Relaxed structures: Ge/Si0.6875Ge0.3125 on Si0.78125Ge0.21875(110)

Each layer is strained to the substrate's lattice, and an alloy is one quasirandom cell.

Bulk Si0.6875Ge0.3125, strained in its (110) plane (10 Ge and 22 Si atoms), relaxed in r2SCAN+rVV10:
32
Lattice="7.7499 0 0 0 10.96 0 0 0 7.7756" pbc="T T T"
Si 1.953 4.129 0.977
Si 5.796 4.109 1
Si 3.878 5.457 0.976
Ge 7.747 5.504 0.98
Si 1.924 9.593 0.979
Si 5.827 9.589 0.975
Si 3.874 10.919 0.999
Si 0.001 10.951 0.976
Si 3.894 1.338 2.914
Si 7.73 1.36 2.884
Ge 1.937 2.731 2.911
Si 5.812 2.709 2.887
Si 0.004 6.885 2.937
Ge 3.872 6.88 2.884
Si 1.913 8.246 2.91
Si 5.838 8.241 2.913
Ge 5.85 4.101 4.83
Si 3.878 10.924 4.83
Si 1.902 4.124 4.855
Si 0.021 5.524 4.853
Ge 3.854 5.474 4.857
Si 1.954 9.575 4.852
Si 5.796 9.57 4.856
Ge 7.746 10.959 4.856
Si 0.004 1.34 6.835
Ge 3.87 1.315 6.803
Ge 5.836 2.729 6.834
Ge 1.911 2.754 6.808
Si 0.001 6.88 6.784
Ge 3.876 6.874 6.837
Si 5.834 8.245 6.806
Si 1.917 8.251 6.81

A superlattice of the two layers (84 Ge and 44 Si atoms), relaxed in r2SCAN:
128
Lattice="7.7499 0 0 0 10.96 0 0 0 31.7912" pbc="T T T"
Ge 0.003 0.026 1.006
Ge 1.929 4.103 1.022
Ge 5.82 4.105 1.024
Ge 0.001 5.541 0.986
Ge 3.874 5.508 1.037
Ge 1.927 9.547 0.991
Ge 5.823 9.552 0.985
Ge 3.872 10.957 1.009
Ge -0.001 1.349 3.046
Ge 3.875 1.348 3.035
Ge 1.935 2.763 3.047
Ge 5.815 2.765 3.05
Ge 7.748 6.832 3.046
Ge 1.935 8.241 3.044
Ge 5.814 8.246 3.04
Ge 3.876 6.834 3.065
Ge 0 0.023 5.081
Ge 3.875 0.027 5.077
Ge 1.938 4.089 5.083
Ge 5.811 4.088 5.087
Ge 3.875 5.5 5.091
Ge 7.749 5.497 5.077
Ge 1.938 9.575 5.076
Ge 5.812 9.575 5.075
Ge 0 1.351 7.115
Ge 3.874 1.351 7.115
Ge 1.937 2.76 7.116
Ge 5.812 2.759 7.119
Ge 0 6.832 7.108
Ge 3.875 6.833 7.118
Ge 1.937 8.243 7.111
Ge 5.812 8.243 7.11
Ge 0 0.021 9.148
Ge 3.875 0.02 9.148
Ge 1.937 4.093 9.146
Ge 5.812 4.092 9.149
Ge -0.001 5.502 9.142
Ge 3.875 5.501 9.146
Ge 1.937 9.571 9.147
Ge 5.813 9.571 9.146
Ge 0 1.35 11.181
Ge 3.874 1.352 11.181
Ge 1.936 2.762 11.177
Ge 5.813 2.761 11.18
Ge 0 6.83 11.176
Ge 3.875 6.832 11.175
Ge 1.937 8.241 11.182
Ge 5.813 8.241 11.181
Ge 0.001 0.021 13.215
Ge 3.874 0.024 13.216
Ge 1.939 4.088 13.212
Ge 5.81 4.089 13.214
Ge 0 5.503 13.211
Ge 3.874 5.506 13.205
Ge 1.939 9.567 13.22
Ge 5.81 9.571 13.217
Ge 3.878 6.818 15.248
Ge 7.747 6.84 15.241
Ge 3.876 1.33 15.268
Ge 7.749 1.341 15.258
Ge 1.941 2.764 15.253
Ge 5.809 2.765 15.254
Ge 1.942 8.255 15.271
Ge 5.807 8.258 15.266
Si 1.96 4.119 17.209
Si 5.789 4.096 17.23
Si 3.879 5.446 17.196
Ge 7.746 5.463 17.247
Si 1.932 9.617 17.241
Si 5.818 9.608 17.243
Si 3.878 10.938 17.245
Si 7.747 10.944 17.223
Si 7.73 1.359 19.119
Ge 1.939 2.725 19.147
Si 5.81 2.701 19.118
Ge 3.871 6.88 19.101
Si 1.914 8.246 19.147
Si 3.895 1.339 19.162
Si 0.005 6.885 19.172
Si 5.837 8.237 19.154
Si 1.9 4.126 21.084
Ge 5.853 4.104 21.056
Si 0.022 5.528 21.089
Ge 3.853 5.475 21.079
Si 1.954 9.571 21.09
Si 5.796 9.564 21.095
Si 3.879 10.917 21.067
Ge 7.746 10.953 21.088
Ge 3.87 1.314 23.033
Ge 1.911 2.754 23.037
Si 0.001 6.88 23.021
Si 1.917 8.249 23.045
Si 5.835 8.243 23.042
Si 0.004 1.338 23.065
Ge 5.838 2.73 23.061
Ge 3.876 6.872 23.066
Si 1.954 4.127 24.984
Si 5.796 4.107 25.004
Si 3.878 5.454 24.982
Ge 7.748 5.502 24.99
Si 1.924 9.594 24.984
Si 5.827 9.588 24.981
Si 0.001 10.95 24.981
Si 3.875 10.918 25.003
Si 3.896 1.334 26.916
Si 7.729 1.358 26.886
Ge 1.938 2.726 26.917
Si 5.812 2.705 26.888
Si 0.004 6.888 26.942
Ge 3.872 6.88 26.891
Si 1.913 8.246 26.911
Si 5.838 8.24 26.915
Ge 5.854 4.104 28.827
Si 1.952 9.578 28.847
Si 3.88 10.918 28.828
Si 1.9 4.128 28.855
Si 0.021 5.521 28.853
Ge 3.855 5.468 28.864
Si 5.798 9.568 28.854
Ge 7.745 10.954 28.855
Si 0.005 1.348 30.821
Ge 3.869 1.338 30.777
Ge 1.906 2.749 30.796
Ge 5.841 2.723 30.821
Si 0.003 6.874 30.782
Ge 3.873 6.888 30.83
Si 1.913 8.235 30.783
Si 5.838 8.226 30.784
